Relaxed point defects in Rb2SnO2 (P212121)

Each is one defect in a periodic cell, named by the atoms that it adds and removes. Nearby atoms may have rearranged, and its site needn't be the most stable one. Unless it was free, the lattice is the bulk crystal's, which may come from another functional.

One O vacancy (O23Rb24Sn12, charge +2), loosely relaxed in r2SCAN:
59
Lattice="5.7766 0 -7.4968 5.7766 11.2747 0 11.5533 0 7.4968" pbc="T T T"
Sn 7.23 3.678 -6.644
O 10.213 7.772 -6.263
Rb 10.182 1.829 -4.832
Sn 10.147 9.139 -4.8
Rb 10.25 5.52 -4.575
O 12.144 9.069 -4.171
O 9.239 7.94 -3.36
O 14.999 7.879 -3.327
Rb 7.293 0.095 -2.732
Rb 12.946 3.766 -2.667
Sn 7.268 7.821 -2.699
Sn 13.005 7.81 -2.736
O 9.906 3.485 -2.576
O 4.292 3.428 -2.541
Rb 7.157 3.977 -2.508
O 13.082 9.142 -1.239
O 7.314 9.18 -1.225
O 18.862 9.157 -1.217
Sn 10.032 2.126 -1.099
Rb 10.174 9.42 -1.053
Rb 15.939 9.426 -1.05
Sn 4.364 2.145 -1.019
Sn 15.89 2.15 -1.035
Rb 10.128 5.822 -0.859
Rb 4.357 5.907 -0.92
Rb 15.724 5.895 -0.91
O 8.047 2.216 -0.432
O 13.944 2.254 -0.364
O 2.316 2.336 -0.317
O 10.985 3.322 0.312
O 5.207 3.412 0.376
O 16.859 3.389 0.487
Rb 7.201 10.926 0.825
Rb 18.645 11.1 0.832
Rb 12.998 11.023 0.93
Sn 7.213 3.462 1.02
Sn 12.942 3.492 0.989
Rb 7.285 7.412 1.068
Rb 13.023 7.472 1.084
Rb 18.836 7.553 1.111
O 15.97 7.732 1.266
O 10.173 7.758 1.259
O 7.124 2.117 2.5
O 12.894 2.139 2.471
Rb 15.648 1.81 2.629
Rb 10.049 1.842 2.654
Sn 10.126 9.097 2.744
Sn 15.89 9.079 2.746
Rb 10.126 5.467 2.885
Rb 15.869 5.477 2.884
O 12.108 8.969 3.387
O 17.875 9.011 3.382
O 14.999 7.85 4.185
Rb 7.275 0.14 4.613
Rb 12.983 0.15 4.571
Rb 12.959 3.809 4.667
Sn 13.02 7.782 4.831
O 10.078 3.527 5.036
Rb 15.917 9.459 6.425

One Sn vacancy (O24Rb24Sn11, charge -2), loosely relaxed in r2SCAN:
59
Lattice="5.7766 0 -7.4968 5.7766 11.2747 0 11.5533 0 7.4968" pbc="T T T"
Rb 6.997 0.271 -6.707
O 10.155 7.711 -6.244
Rb 9.901 1.885 -5.002
Sn 10.12 9.066 -4.758
O 7.231 1.927 -4.676
Rb 10.221 5.402 -4.626
O 12.075 8.945 -4.083
O 9.253 7.84 -3.315
O 14.984 7.884 -3.325
Rb 12.92 0.275 -2.865
Rb 7.466 0.089 -2.819
Rb 7.281 3.786 -2.818
Rb 12.943 3.874 -2.783
Sn 7.24 7.714 -2.788
Sn 12.99 7.743 -2.669
O 10.133 3.566 -2.474
O 4.336 3.654 -2.518
O 7.23 9.032 -1.292
Sn 4.693 2.128 -1.225
O 13.067 9.039 -1.152
O 18.883 9.174 -1.197
Rb 15.929 9.455 -1.066
Sn 10.119 2.217 -0.982
Rb 4.528 5.856 -0.958
Rb 10.045 9.613 -1.03
O 2.821 1.489 -0.927
Sn 15.602 2.32 -0.902
Rb 15.737 5.907 -0.95
Rb 10.033 5.848 -0.835
O 13.513 2.24 -0.595
O 8.133 2.347 -0.377
O 5.236 3.447 0.397
O 10.889 3.422 0.507
O 15.77 3.645 0.589
Rb 12.971 11.17 0.81
Rb 18.759 11.147 0.883
Sn 7.21 3.532 1.043
Sn 12.977 3.517 0.999
Rb 18.809 7.386 1.021
Rb 13.044 7.47 1.14
Rb 7.293 7.596 1.112
O 15.973 7.781 1.222
O 10.197 7.79 1.265
O 7.168 2.129 2.486
O 12.962 2.153 2.485
Rb 16.042 1.88 2.739
Sn 15.948 9.117 2.711
Rb 10.098 1.847 2.759
Rb 15.795 5.364 2.786
Sn 10.143 9.113 2.762
Rb 10.255 5.41 2.867
O 17.952 8.947 3.249
O 12.125 8.967 3.42
O 15.054 7.946 4.182
Rb 13.109 0.092 4.527
Sn 13.082 7.798 4.841
O 9.977 3.56 4.998
Rb 13.065 3.525 5.089
Rb 15.965 9.513 6.484

One Sn vacancy (O24Rb24Sn11, charge -1, atomic moments summing to 0.7 μB), loosely relaxed in r2SCAN:
59
Lattice="5.7766 0 -7.4968 5.7766 11.2747 0 11.5533 0 7.4968" pbc="T T T"
Rb 7.039 0.209 -6.695
O 10.146 7.743 -6.236
Rb 9.861 1.926 -5.057
O 7.168 2.003 -4.736
Sn 10.134 9.094 -4.747
Rb 10.237 5.446 -4.604
O 12.092 8.939 -4.089
O 9.25 7.877 -3.306
O 14.991 7.852 -3.309
Rb 7.448 0.095 -2.898
Rb 12.877 0.202 -2.93
Rb 7.288 3.801 -2.794
Rb 12.947 3.865 -2.794
Sn 7.236 7.74 -2.781
Sn 12.991 7.754 -2.655
O 10.144 3.573 -2.497
O 4.334 3.661 -2.515
O 7.221 9.057 -1.285
Sn 4.709 2.135 -1.225
O 13.082 9.074 -1.159
O 18.872 9.133 -1.194
Rb 15.927 9.492 -1.07
Sn 10.163 2.24 -1.01
Rb 15.77 5.986 -0.983
Rb 10.059 9.608 -1.009
O 2.842 1.507 -0.885
Rb 4.535 5.859 -0.921
Rb 9.986 5.888 -0.87
Sn 15.58 2.331 -0.842
O 13.501 2.05 -0.678
O 8.22 2.405 -0.334
O 5.277 3.452 0.382
O 11.049 3.503 0.442
O 15.196 3.733 0.65
Rb 12.971 11.212 0.775
Sn 13.076 3.309 0.924
Rb 18.745 10.978 0.929
Rb 18.821 7.349 1.036
Sn 7.226 3.557 1.067
Rb 13.04 7.464 1.114
Rb 7.288 7.598 1.106
O 15.974 7.786 1.219
O 10.197 7.767 1.272
O 7.185 2.141 2.495
O 12.989 2.095 2.485
Rb 10.085 1.877 2.712
Sn 15.94 9.127 2.707
Rb 16.033 1.888 2.774
Sn 10.144 9.088 2.773
Rb 10.276 5.427 2.879
Rb 15.851 5.441 2.878
O 17.946 8.966 3.246
O 12.123 8.911 3.412
O 15.06 7.949 4.179
Rb 13.17 0.072 4.547
Sn 13.092 7.766 4.839
O 9.998 3.542 5.078
Rb 13.092 3.506 5.115
Rb 15.953 9.512 6.486

One Sn vacancy (O24Rb24Sn11, charge -3, atomic moments summing to 0.4 μB), loosely relaxed in r2SCAN:
59
Lattice="5.7766 0 -7.4968 5.7766 11.2747 0 11.5533 0 7.4968" pbc="T T T"
Rb 7.007 0.169 -6.725
O 10.214 7.799 -6.229
Rb 9.827 1.942 -5.079
O 7.179 1.752 -4.651
Rb 10.12 5.457 -4.651
Sn 10.156 9.12 -4.722
O 12.105 8.946 -4.056
O 9.252 7.898 -3.29
O 15.014 7.913 -3.324
Rb 12.887 0.303 -2.902
Rb 7.283 3.758 -2.93
Rb 7.532 0.049 -2.759
Rb 12.927 3.898 -2.816
Sn 7.247 7.73 -2.714
Sn 13.024 7.727 -2.662
O 4.364 3.617 -2.537
O 10.135 3.556 -2.502
O 18.858 9.227 -1.274
Sn 4.742 2.092 -1.247
O 7.252 9.086 -1.244
O 13.072 9.005 -1.131
Rb 15.927 9.459 -1.07
Sn 10.136 2.2 -1.007
Rb 10.066 9.616 -1.018
O 2.884 1.424 -0.907
Sn 15.512 2.297 -0.879
Rb 4.419 5.785 -0.882
Rb 15.923 5.879 -0.877
Rb 10.052 5.82 -0.827
O 13.425 2.211 -0.661
O 8.142 2.311 -0.415
O 5.294 3.406 0.359
O 10.879 3.394 0.487
O 15.423 3.61 0.649
Rb 12.972 11.146 0.839
Rb 18.708 11.171 0.848
Sn 7.251 3.512 1.009
Sn 13.034 3.532 0.992
Rb 13.062 7.446 1.143
Rb 7.291 7.575 1.114
Rb 18.852 7.571 1.05
O 15.961 7.845 1.226
O 10.198 7.759 1.261
O 7.205 2.127 2.471
O 12.986 2.143 2.466
Rb 16.03 1.848 2.738
Sn 10.129 9.132 2.716
Sn 15.926 9.147 2.739
Rb 10.129 1.875 2.76
Rb 15.909 5.394 2.802
Rb 10.294 5.415 2.899
O 12.119 9.066 3.339
O 17.899 8.972 3.358
O 15.019 7.94 4.159
Rb 13.135 0.103 4.52
Sn 13.03 7.835 4.776
O 9.969 3.551 5.047
Rb 13.106 3.522 5.185
Rb 15.954 9.481 6.453

One interstitial O atom (O25Rb24Sn12, charge -2), loosely relaxed in r2SCAN:
61
Lattice="5.7766 0 -7.4968 5.7766 11.2747 0 11.5533 0 7.4968" pbc="T T T"
Sn 7.378 3.465 -6.606
O 10.239 7.744 -6.256
O 7.25 2.125 -5.103
Sn 10.194 9.117 -4.795
Rb 10.123 1.802 -4.687
Rb 10.205 5.4 -4.613
O 12.175 9.001 -4.173
O 9.303 7.907 -3.352
O 15.045 7.902 -3.362
Rb 7.156 0.267 -2.915
Rb 7.164 3.893 -2.861
Rb 12.973 3.737 -2.73
Sn 7.312 7.825 -2.723
Sn 13.073 7.801 -2.72
O 4.338 3.524 -2.518
O 9.96 3.543 -2.42
O 13.136 9.173 -1.268
O 7.386 9.164 -1.238
O 18.946 9.233 -1.209
Sn 4.318 2.091 -1.096
Sn 16.102 2.176 -1.146
Rb 10.228 9.427 -1.075
Rb 15.974 9.477 -1.098
Sn 9.714 2.31 -0.829
Rb 4.41 5.698 -0.776
Rb 10.202 5.835 -0.841
O 7.591 2.184 -0.692
O 2.28 2.189 -0.594
Rb 15.635 5.68 -0.639
O 14.239 2.072 -0.297
O 16.976 3.42 0.261
O 4.981 3.196 0.481
O 9.425 3.633 0.703
Sn 12.859 3.296 0.827
Rb 12.92 11.101 0.845
Rb 18.812 11.021 0.945
Rb 7.236 11.096 0.856
Sn 7.164 3.481 0.951
Rb 18.865 7.449 1.03
Rb 7.353 7.446 1.069
Rb 13.144 7.454 1.174
O 10.264 7.804 1.245
O 16.075 7.898 1.225
O 13.92 4.785 1.671
O 12.835 2.04 2.426
O 7.181 2.1 2.455
Rb 15.758 2.121 2.472
Rb 10.056 1.828 2.732
Sn 10.17 9.134 2.731
Sn 15.998 9.213 2.721
Rb 10.216 5.425 2.847
Rb 16.095 5.61 2.966
O 17.992 9.059 3.341
O 12.142 9.092 3.418
O 15.066 8.026 4.154
Rb 13.073 3.921 4.524
Rb 13.166 0.265 4.607
Rb 7.354 0.25 4.679
Sn 13.092 7.87 4.822
O 10.028 3.587 4.956
Rb 16.021 9.46 6.452

One interstitial O atom (O25Rb24Sn12, charge -1, atomic moments summing to 0.6 μB), loosely relaxed in r2SCAN:
61
Lattice="5.7766 0 -7.4968 5.7766 11.2747 0 11.5533 0 7.4968" pbc="T T T"
Sn 7.341 3.489 -6.564
O 10.239 7.736 -6.254
O 7.226 2.143 -5.071
Sn 10.184 9.113 -4.794
Rb 10.092 1.841 -4.744
Rb 10.211 5.435 -4.618
O 12.17 8.997 -4.193
O 15.044 7.915 -3.377
O 9.305 7.903 -3.337
Rb 7.186 0.22 -2.923
Rb 7.182 3.882 -2.85
Rb 13.117 0.223 -2.798
Rb 12.988 3.724 -2.691
Sn 7.312 7.83 -2.706
Sn 13.073 7.795 -2.746
O 4.344 3.545 -2.515
O 9.989 3.54 -2.416
O 13.117 9.14 -1.272
O 7.381 9.17 -1.22
O 18.926 9.213 -1.206
Sn 4.368 2.157 -1.077
Sn 16.055 2.169 -1.145
Rb 10.219 9.482 -1.078
Rb 15.968 9.454 -1.096
Rb 4.307 5.819 -0.868
Rb 10.202 5.915 -0.885
Sn 9.81 2.332 -0.82
O 7.665 2.056 -0.708
Rb 15.645 5.683 -0.64
O 2.37 2.229 -0.505
O 14.149 2.133 -0.364
O 16.962 3.389 0.259
O 5.154 3.384 0.439
O 9.283 3.732 0.682
Sn 7.205 3.275 0.889
Sn 12.815 3.275 0.856
Rb 12.986 10.93 0.896
Rb 18.809 11.004 0.947
Rb 7.212 11.111 0.869
Rb 18.841 7.45 1.044
Rb 7.353 7.435 1.058
Rb 13.128 7.425 1.16
O 10.248 7.834 1.227
O 16.051 7.902 1.24
O 13.897 4.783 1.602
O 7.175 2.045 2.457
O 12.865 2.022 2.452
Rb 15.762 2.103 2.489
Rb 10.086 1.827 2.743
Sn 10.17 9.153 2.724
Sn 15.989 9.203 2.749
Rb 10.27 5.483 2.873
Rb 16.064 5.597 2.939
O 12.146 9.089 3.401
O 17.988 9.053 3.356
O 15.068 8.001 4.178
Rb 13.157 0.251 4.629
Rb 13.062 3.893 4.57
Sn 13.081 7.864 4.814
O 10.046 3.573 4.94
Rb 16.006 9.476 6.456

One interstitial Rb atom (O24Rb25Sn12, charge +1), loosely relaxed in r2SCAN:
61
Lattice="5.7766 0 -7.4968 5.7766 11.2747 0 11.5533 0 7.4968" pbc="T T T"
Sn 7.218 3.529 -6.516
O 10.257 7.772 -6.205
O 7.178 2.178 -5.035
Rb 9.977 2.007 -4.702
Sn 10.119 9.106 -4.724
Rb 10.21 5.521 -4.592
O 12.075 9.031 -3.999
O 9.24 7.813 -3.332
O 14.897 7.762 -3.349
Rb 7.253 0.254 -2.926
Rb 13.047 3.808 -2.809
Rb 7.191 3.827 -2.697
O 4.245 3.637 -2.57
Sn 7.294 7.697 -2.598
O 10.137 3.655 -2.524
Sn 12.987 7.885 -2.528
Rb 16.209 9.21 -1.296
Sn 4.199 2.153 -1.247
O 7.351 9.122 -1.182
O 19.012 9.112 -1.217
Rb 10.094 9.317 -1.206
O 13.212 9.367 -1.153
Sn 10.247 2.256 -1.113
Sn 15.897 2.219 -1.037
Rb 4.364 5.79 -0.8
Rb 10.093 5.849 -0.811
Rb 15.776 5.81 -0.805
O 8.218 2.224 -0.535
O 2.277 2.296 -0.478
O 13.896 2.341 -0.457
O 5.276 3.042 0.31
O 11.013 3.416 0.422
O 16.77 3.434 0.411
Rb 14.584 11.025 0.643
Rb 5.871 0.034 0.767
Rb 7.127 11.148 0.825
Rb 18.879 11.125 0.797
Sn 7.242 3.298 0.963
Sn 13.021 3.522 1.013
Rb 18.871 7.473 1.113
Rb 13.099 7.579 1.144
Rb 7.302 7.484 1.197
O 10.218 7.84 1.251
O 15.981 7.994 1.259
O 7.269 1.804 2.314
O 12.974 2.133 2.46
Rb 15.87 1.856 2.651
Rb 10.207 1.937 2.807
Rb 16.005 5.481 2.817
Sn 10.075 9.05 2.829
Rb 10.264 5.492 2.856
Sn 16.035 9.094 2.936
O 18.009 8.86 3.427
O 12.059 8.92 3.49
O 15.096 7.76 4.222
Rb 7.38 0.107 4.573
Rb 13.033 0.122 4.563
Rb 12.965 3.861 4.765
Sn 13.122 7.711 4.855
O 10.068 3.591 4.995
Rb 16.014 9.423 6.504

One interstitial Sn atom (O24Rb24Sn13, charge +4), loosely relaxed in r2SCAN:
61
Lattice="5.7766 0 -7.4968 5.7766 11.2747 0 11.5533 0 7.4968" pbc="T T T"
Sn 7.237 3.553 -6.489
O 10.296 7.75 -6.159
O 7.204 2.237 -4.981
Rb 9.921 1.908 -4.724
Sn 10.09 9.121 -4.738
Rb 10.091 5.562 -4.452
O 11.941 8.876 -3.699
O 8.897 7.895 -3.527
O 14.716 7.585 -3.192
Rb 7.105 0.263 -3.015
Sn 6.924 7.975 -2.932
Rb 7.255 3.831 -2.663
Rb 13.182 4.111 -2.71
O 10.333 3.532 -2.486
O 4.409 3.544 -2.439
Sn 13.002 8.038 -2.216
O 7.127 9.186 -1.372
Rb 16.32 9.063 -1.261
Rb 9.807 9.21 -1.285
Sn 4.28 2.018 -1.175
O 19.009 9.003 -1.199
Sn 10.519 2.146 -1.092
Sn 15.87 2.205 -1.012
Rb 15.827 5.711 -0.764
O 13.53 9.945 -0.729
O 8.4 1.839 -0.643
Rb 4.412 5.614 -0.603
Rb 10.12 5.735 -0.645
O 13.852 2.464 -0.502
O 2.391 2.309 -0.388
O 5.485 2.782 0.395
O 16.798 3.377 0.438
Sn 14.592 11.268 0.385
O 11.006 3.307 0.496
Rb 7.064 11.243 0.752
Rb 18.934 11.223 0.782
Rb 11.391 10.83 0.902
Sn 7.422 2.895 0.95
Sn 13.037 3.597 1.031
Rb 18.957 7.425 1.081
Rb 7.22 7.524 1.088
O 15.958 7.637 1.217
Rb 12.979 7.604 1.277
O 10.061 7.858 1.318
O 7.701 0.994 1.798
Sn 16.013 9.232 2.316
O 13.109 2.259 2.503
Rb 15.91 1.822 2.683
Rb 10.419 1.805 2.905
Rb 15.964 5.32 2.873
Rb 10.368 5.459 2.936
Sn 9.807 8.97 2.967
O 17.836 9.463 3.071
O 11.767 8.825 3.629
O 14.768 9.185 3.831
Rb 7.372 0.096 4.535
Rb 13.104 0.334 4.618
Sn 13.322 7.9 4.662
Rb 13.073 3.925 4.859
O 10.13 3.546 4.99
Rb 15.933 9.544 6.537

One interstitial Sn atom (O24Rb24Sn13, charge +2), relaxed in r2SCAN:
61
Lattice="5.7766 0 -7.4968 5.7766 11.2747 0 11.5533 0 7.4968" pbc="T T T"
Sn 7.226 3.549 -6.555
O 10.324 7.841 -6.172
O 7.187 2.237 -5.046
Rb 9.939 1.991 -4.795
Rb 10.104 5.552 -4.656
Sn 10.13 9.132 -4.673
O 12.039 8.956 -3.749
O 9.112 7.824 -3.4
Rb 7.096 0.329 -3.071
O 14.776 7.666 -3.103
Rb 7.223 3.881 -2.747
Rb 13.143 4.199 -2.678
Sn 7.153 7.749 -2.674
O 10.225 3.77 -2.603
O 4.333 3.553 -2.51
Sn 13.01 8.134 -2.161
Sn 10.469 2.262 -1.325
Sn 4.28 2.064 -1.199
O 7.272 9.114 -1.203
O 19.054 9.12 -1.171
Rb 9.919 9.284 -1.241
Sn 15.857 2.201 -1.098
Rb 16.316 9.122 -1.092
O 13.363 9.941 -0.863
O 8.318 2.036 -0.8
Rb 4.343 5.773 -0.805
Rb 10.062 5.841 -0.712
Rb 15.875 5.773 -0.736
O 13.88 2.445 -0.503
O 2.373 2.272 -0.425
Sn 8.765 0.12 0.232
O 5.415 2.984 0.326
O 11.009 3.328 0.348
O 16.807 3.355 0.345
Rb 7.044 11.206 0.749
Rb 18.729 11.217 0.725
Sn 7.383 3.034 0.834
Sn 12.998 3.57 0.993
Rb 11.409 10.832 0.951
Rb 7.275 7.512 1.221
Rb 18.912 7.513 1.179
O 16.025 7.764 1.298
Rb 13.101 7.641 1.357
O 10.099 7.957 1.396
O 7.582 1.152 1.676
O 13.02 2.202 2.45
Rb 15.854 1.884 2.612
Rb 10.299 1.842 2.785
Sn 15.93 9.11 2.776
Rb 10.374 5.533 2.947
Rb 15.981 5.461 2.897
Sn 9.903 9.033 3.083
O 17.898 9.008 3.403
O 11.896 8.829 3.657
O 14.998 7.823 4.142
Rb 13.223 11.271 4.435
Rb 13.046 0.146 4.529
Rb 13.013 3.826 4.808
O 10.064 3.579 4.937
Sn 13.115 7.681 4.947
Rb 15.995 9.455 6.463

One interstitial Sn atom (O24Rb24Sn13, charge +3, atomic moments summing to 0.7 μB), relaxed in r2SCAN:
61
Lattice="5.7766 0 -7.4968 5.7766 11.2747 0 11.5533 0 7.4968" pbc="T T T"
Sn 7.218 3.547 -6.547
O 10.327 7.815 -6.165
O 7.195 2.249 -5.027
Rb 9.932 1.975 -4.772
Sn 10.124 9.134 -4.694
Rb 10.094 5.55 -4.593
O 12.015 8.954 -3.724
O 9.04 7.849 -3.445
O 14.766 7.665 -3.125
Rb 7.106 0.329 -3.049
Sn 7.076 7.818 -2.769
Rb 7.224 3.876 -2.722
Rb 13.145 4.188 -2.668
O 10.252 3.692 -2.561
O 4.343 3.569 -2.492
Sn 13.021 8.135 -2.167
O 7.219 9.115 -1.257
Rb 9.874 9.264 -1.264
Sn 4.284 2.067 -1.196
Sn 10.47 2.236 -1.23
O 19.041 9.09 -1.175
Sn 15.842 2.189 -1.093
Rb 16.316 9.152 -1.147
Rb 15.897 5.742 -0.767
O 13.427 9.966 -0.808
O 8.336 1.984 -0.73
Rb 4.389 5.714 -0.722
Rb 10.075 5.829 -0.702
O 13.855 2.428 -0.515
O 2.381 2.273 -0.414
Sn 8.766 0.09 0.305
O 5.434 2.959 0.343
O 16.798 3.327 0.355
O 11.013 3.352 0.392
Rb 7.04 11.224 0.752
Rb 18.808 11.199 0.766
Sn 7.386 3.004 0.888
Rb 11.377 10.848 0.912
Sn 13.023 3.569 1
Rb 18.953 7.475 1.146
Rb 7.268 7.526 1.211
O 16.047 7.713 1.206
Rb 13.054 7.611 1.333
O 10.097 7.951 1.372
O 7.595 1.106 1.724
O 13.044 2.208 2.46
Rb 15.875 1.876 2.635
Sn 15.968 9.092 2.605
Rb 10.339 1.858 2.805
Rb 15.921 5.443 2.912
Rb 10.352 5.509 2.932
Sn 9.893 9.029 3.054
O 17.87 9.175 3.296
O 11.88 8.819 3.651
O 14.978 8.05 4.032
Rb 7.436 0.001 4.467
Rb 13.088 0.222 4.573
Rb 13.015 3.836 4.825
O 10.067 3.565 4.941
Sn 13.139 7.71 4.898
Rb 15.978 9.463 6.487

One interstitial Sn atom (O24Rb24Sn13, charge +1, atomic moments summing to 0.5 μB), loosely relaxed in r2SCAN:
61
Lattice="5.7766 0 -7.4968 5.7766 11.2747 0 11.5533 0 7.4968" pbc="T T T"
Sn 7.27 3.521 -6.568
O 10.322 7.837 -6.187
O 7.22 2.194 -5.077
Rb 10.01 2.004 -4.752
Sn 10.128 9.128 -4.688
Rb 10.182 5.538 -4.639
O 12.042 8.971 -3.794
O 9.136 7.815 -3.403
Rb 7.13 0.333 -3.068
O 14.781 7.685 -3.112
Rb 7.262 3.856 -2.75
Sn 7.173 7.719 -2.686
O 10.186 3.772 -2.577
Rb 13.118 4.153 -2.625
O 4.322 3.556 -2.534
Sn 12.99 8.13 -2.191
Sn 10.468 2.247 -1.315
Sn 4.263 2.063 -1.22
O 7.277 9.082 -1.208
O 19.048 9.141 -1.174
Rb 9.93 9.25 -1.234
Sn 15.894 2.217 -1.073
Rb 16.286 9.161 -1.09
O 13.302 9.887 -0.921
O 8.353 2.001 -0.785
Rb 4.43 5.721 -0.774
Rb 10.004 5.791 -0.694
Rb 15.853 5.785 -0.728
O 2.331 2.239 -0.487
O 13.939 2.445 -0.429
Sn 8.702 0.145 0.258
O 5.298 2.962 0.351
O 11.045 3.323 0.36
O 16.836 3.386 0.363
Rb 18.698 11.238 0.71
Sn 7.299 3.19 0.844
Rb 7.08 11.163 0.76
Rb 11.378 10.896 0.919
Sn 13.009 3.573 1.034
Rb 7.277 7.457 1.218
Rb 18.925 7.503 1.166
Rb 13.098 7.683 1.341
O 16.028 7.786 1.302
O 10.095 7.964 1.394
O 7.544 1.226 1.652
O 13.009 2.189 2.479
Rb 15.867 1.885 2.605
Rb 10.247 1.887 2.775
Sn 15.95 9.123 2.794
Rb 10.312 5.523 2.936
Rb 16.016 5.471 2.901
Sn 9.911 9.045 3.077
O 17.929 8.981 3.393
O 11.899 8.823 3.657
O 14.993 7.815 4.139
Rb 7.446 0.009 4.384
Rb 13.03 0.141 4.528
Rb 13.017 3.849 4.794
O 10.086 3.595 4.966
Sn 13.115 7.689 4.957
Rb 15.998 9.441 6.459

O in place of one Rb atom (O25Rb23Sn12, charge +1), loosely relaxed in r2SCAN:
60
Lattice="5.7766 0 -7.4968 5.7766 11.2747 0 11.5533 0 7.4968" pbc="T T T"
Sn 7.197 3.564 -6.374
O 10.226 7.825 -6.18
O 7.122 2.184 -4.938
Rb 10.065 1.872 -4.807
Sn 10.172 9.134 -4.68
Rb 10.136 5.501 -4.612
O 12.165 9.04 -4.117
O 9.214 7.922 -3.266
O 15.093 7.991 -3.319
Rb 7.267 0.245 -2.863
Rb 13.023 0.172 -2.67
Rb 12.973 3.891 -2.704
Sn 13.115 7.88 -2.699
Rb 7.15 3.86 -2.62
O 4.268 3.57 -2.476
O 10.022 3.603 -2.5
Sn 7.273 7.777 -2.494
O 18.283 7.909 -1.289
O 13.121 9.234 -1.236
O 7.329 9.235 -1.138
Sn 10.071 2.239 -1.05
Sn 4.319 2.252 -0.984
Sn 15.874 2.309 -1.037
O 18.782 9.263 -0.95
Rb 10.179 9.544 -1.023
Rb 10.064 5.901 -0.856
Rb 16.092 6.032 -0.863
Rb 16.013 9.551 -0.901
Rb 4.127 5.914 -0.822
O 13.905 2.425 -0.455
O 8.117 2.299 -0.37
O 2.374 2.396 -0.292
O 10.983 3.403 0.412
O 16.789 3.44 0.433
O 5.254 3.456 0.437
Rb 13.013 7.406 0.832
Rb 7.175 11.194 0.829
Sn 12.941 3.443 1.02
Rb 13.026 11.065 0.96
Sn 7.218 3.48 1.088
Rb 7.282 7.51 1.133
Rb 18.844 7.699 1.334
O 10.2 7.828 1.252
O 15.799 7.819 1.378
O 7.156 2.12 2.553
O 12.94 2.224 2.558
Rb 10.101 1.793 2.69
Rb 15.802 1.82 2.675
Sn 10.187 9.177 2.724
Rb 10.066 5.453 2.838
Rb 15.968 5.443 2.88
Sn 15.84 9.09 2.906
O 12.208 9.058 3.266
O 17.743 8.81 3.611
Rb 13.027 0.019 4.299
Sn 12.959 7.448 4.26
O 14.944 7.845 4.321
Rb 12.971 3.739 4.874
O 10.068 3.638 4.984
Rb 15.819 9.513 6.553

O in place of one Rb atom (O25Rb23Sn12, charge -1), loosely relaxed in r2SCAN:
60
Lattice="5.7766 0 -7.4968 5.7766 11.2747 0 11.5533 0 7.4968" pbc="T T T"
Sn 7.179 3.431 -6.638
O 10.154 7.591 -6.272
Rb 13.02 10.995 -6.325
O 7.193 2.211 -5.083
Sn 10.179 8.972 -4.831
Rb 9.959 1.625 -4.678
Rb 9.94 5.247 -4.631
O 12.142 8.84 -4.245
O 15.053 7.785 -3.411
O 9.28 7.788 -3.331
Sn 13.053 7.657 -2.791
Sn 7.362 7.987 -2.761
Rb 7.14 3.35 -2.583
Rb 12.922 3.733 -2.649
O 4.194 3.334 -2.476
O 10.062 3.376 -2.459
O 6.805 6.15 -2.433
O 18.859 9.066 -1.284
O 13.106 8.916 -1.248
O 7.319 9.17 -1.202
Rb 15.87 9.395 -1.171
Sn 15.827 2.062 -1.072
Rb 10.309 9.387 -1.129
Sn 4.256 1.981 -1.003
Sn 10.156 2.116 -0.907
Rb 4.464 5.662 -0.9
Rb 9.828 5.716 -0.948
Rb 15.82 5.712 -0.862
O 2.227 2.087 -0.504
O 13.852 2.153 -0.42
O 8.232 2.33 -0.161
O 16.71 3.254 0.365
O 11.085 3.428 0.431
O 5.141 3.187 0.464
Rb 12.958 11.099 0.593
Rb 18.823 7.363 0.95
Rb 18.737 10.997 0.863
Rb 7.247 7.319 0.989
Rb 13.047 7.302 1.031
Sn 13.07 3.378 1.076
Sn 7.09 3.395 1.197
O 10.19 7.606 1.16
O 15.984 7.658 1.215
O 12.92 1.981 2.507
Rb 10.03 1.763 2.643
O 7.062 1.954 2.577
Sn 10.175 8.967 2.631
Rb 15.964 1.713 2.734
Sn 15.888 9.031 2.652
Rb 10.161 5.343 2.83
Rb 16.246 5.39 3.048
O 12.16 8.875 3.284
O 17.923 8.925 3.27
O 15.044 7.847 4.122
Rb 7.244 0.071 4.578
Rb 13.002 0.275 4.733
Rb 12.982 3.783 4.738
Sn 13.049 7.7 4.745
O 10.019 3.426 4.953
Rb 15.932 9.32 6.427

O in place of one Rb atom (O25Rb23Sn12, charge -3), loosely relaxed in r2SCAN:
60
Lattice="5.7766 0 -7.4968 5.7766 11.2747 0 11.5533 0 7.4968" pbc="T T T"
Sn 6.995 3.53 -6.696
O 10.245 7.577 -6.312
O 7.181 2.229 -5.172
Rb 10.065 1.778 -4.872
Sn 10.195 8.97 -4.866
Rb 9.766 5.218 -4.743
Rb 4.457 1.636 -4.65
O 12.173 8.899 -4.267
O 15.11 7.887 -3.465
O 9.306 7.807 -3.378
Rb 13.1 3.885 -2.79
Sn 13.12 7.759 -2.817
Sn 7.32 7.74 -2.732
Rb 7.255 2.876 -2.558
O 4.398 3.444 -2.485
O 10.122 3.481 -2.488
O 13.154 9.023 -1.282
O 7.395 9.102 -1.262
O 18.924 9.142 -1.317
Rb 10.291 9.526 -1.21
Rb 15.937 9.526 -1.201
Sn 15.994 2.144 -1.002
Sn 4.055 2.16 -0.952
Sn 10.519 2.203 -0.971
Rb 4.368 5.744 -0.992
Rb 10.134 5.839 -1.031
Rb 15.925 5.745 -0.864
O 13.736 2.298 -0.614
O 5.907 2.039 -0.044
O 8.71 2.053 -0.013
O 3.405 3.527 0.415
O 11.202 3.599 0.403
O 16.14 3.346 0.658
Rb 13.058 11.014 0.763
Rb 18.946 11.152 0.773
Sn 7.276 3.192 0.937
Sn 13.263 3.493 0.969
Rb 7.341 7.36 1.006
Rb 13.146 7.394 1.003
Rb 18.844 7.485 0.979
Rb 7.195 11.139 0.956
O 10.284 7.702 1.129
O 16.024 7.798 1.165
O 13.105 2.08 2.422
Rb 10.218 1.842 2.62
O 7.267 2.097 2.604
Sn 10.22 9.083 2.583
Sn 15.983 9.089 2.687
Rb 16.106 5.29 2.839
Rb 10.308 5.388 2.767
O 12.21 9.016 3.241
O 17.963 8.94 3.329
O 15.063 7.846 4.091
Rb 7.455 0.257 4.637
Rb 13.075 3.88 4.631
Rb 12.921 0.241 4.659
Sn 13.06 7.798 4.7
O 10.2 3.521 4.962
Rb 16.018 9.354 6.391
O 12.496 2.208 6.735
